Relaxed structures: Fddd Sc2Se3(001) on Fm-3m BaS(100)

3 cells of Sc2Se3(001) on 6 of BaS(100), with [110] along [001]; the film is strained by +1.9% and −3.9% in the plane and +0.6% along its normal. The learned potential PET-MAD placed the film on the substrate, for up to three pairs of terminations. DFT then relaxed up to 6 Å on each side of the interface, with the rest of the substrate held and the rest of the film rigid, and the same atoms of each slab alone.

The strained slab of Fddd Sc2Se3(001) alone (48 Sc and 72 Se atoms), relaxed in r2SCAN+rVV10:
120
Lattice="4.517 4.517 0 -13.551 13.551 0 0 0 34.56" pbc="T T F"
Se -2.517 4.199 6.674
Se 2.509 4.902 6.673
Se -3.514 7.913 6.673
Se -9.536 10.924 6.674
Se -4.023 11.727 6.674
Se -10.045 14.738 6.673
Sc -0.004 4.551 7.011
Sc -6.027 7.562 7.011
Sc -7.531 15.09 7.011
Sc 3.007 3.046 8.535
Sc -3.016 6.057 8.536
Sc -9.038 9.069 8.538
Sc -2.262 2.292 8.561
Sc -3.768 9.821 8.56
Sc -9.79 12.832 8.56
Se 0.373 2.634 8.679
Se -0.379 6.465 8.68
Se -6.402 9.477 8.68
Se -1.133 10.162 8.679
Se -12.424 12.488 8.68
Se -7.155 13.173 8.679
Se -2.626 4.143 10.505
Se 2.621 4.957 10.505
Se -3.402 7.968 10.505
Se -9.424 10.979 10.506
Se -4.131 11.671 10.505
Se -10.154 14.683 10.505
Sc -0.002 4.549 10.601
Sc -6.024 7.561 10.601
Sc -7.53 15.089 10.601
Sc -2.259 2.293 12.464
Se 0.371 2.701 12.489
Se -5.652 5.712 12.489
Se -0.373 6.398 12.486
Se -6.396 9.41 12.486
Sc -3.764 9.821 12.464
Se -12.419 12.421 12.486
Sc -9.787 12.833 12.464
Se -7.158 13.24 12.489
Sc 0.752 0.785 14.361
Se -2.616 4.149 14.393
Sc 0 4.552 14.408
Se 2.614 4.953 14.393
Sc -6.022 7.564 14.408
Se -3.409 7.964 14.393
Sc -0.754 8.313 14.361
Se -9.431 10.976 14.393
Sc -6.777 11.324 14.361
Se -4.121 11.678 14.393
Se -10.144 14.689 14.393
Sc -7.528 15.092 14.408
Sc -2.259 2.293 16.331
Se 0.397 2.647 16.281
Se -5.626 5.659 16.281
Se -0.4 6.454 16.279
Se -6.423 9.465 16.279
Sc -3.765 9.822 16.331
Se -12.445 12.476 16.279
Sc -9.787 12.833 16.331
Se -7.132 13.187 16.281
Sc 0.752 0.787 18.226
Sc -0.754 8.315 18.226
Sc -6.776 11.326 18.226
Se -2.614 4.153 18.278
Se 2.611 4.951 18.279
Se -3.412 7.962 18.279
Se -9.434 10.973 18.279
Se -4.119 11.681 18.278
Se -10.142 14.693 18.278
Sc 3.011 3.048 20.149
Sc -3.012 6.059 20.149
Sc -9.034 9.07 20.149
Sc -2.26 2.291 20.199
Se 0.396 2.643 20.165
Se -5.627 5.655 20.165
Se -0.398 6.459 20.163
Se -6.421 9.471 20.163
Sc -3.766 9.819 20.199
Se -12.443 12.482 20.163
Sc -9.788 12.83 20.199
Se -7.132 13.183 20.165
Sc 0.752 0.786 22.094
Se -2.64 4.207 22.068
Se 2.638 4.895 22.073
Se -3.385 7.907 22.073
Sc -0.754 8.315 22.094
Se -9.408 10.918 22.073
Sc -6.776 11.326 22.094
Se -4.146 11.735 22.068
Se -10.169 14.746 22.068
Se 0.39 2.645 24.044
Sc 3.008 3.045 23.953
Se -5.633 5.657 24.044
Sc -3.015 6.056 23.953
Se -0.394 6.453 24.048
Sc -9.037 9.068 23.953
Se -6.416 9.464 24.048
Se -12.439 12.475 24.048
Se -7.138 13.185 24.044
Se -2.638 4.127 25.864
Se 2.629 4.979 25.861
Se -3.393 7.99 25.861
Se -9.416 11.002 25.861
Se -4.144 11.655 25.864
Se -10.167 14.666 25.864
Sc 0.75 0.789 26.001
Sc -0.006 4.554 26.022
Sc -6.029 7.565 26.022
Sc -0.756 8.318 26.001
Sc -6.779 11.329 26.001
Sc -7.534 15.093 26.022
Sc 3.005 3.049 27.515
Sc -3.017 6.06 27.515
Sc -9.04 9.072 27.515
Se 0.494 2.69 27.884
Se -5.529 5.701 27.884
Se -0.507 6.409 27.886
Se -6.529 9.42 27.886
Se -7.035 13.23 27.884
Se -8.035 16.948 27.886
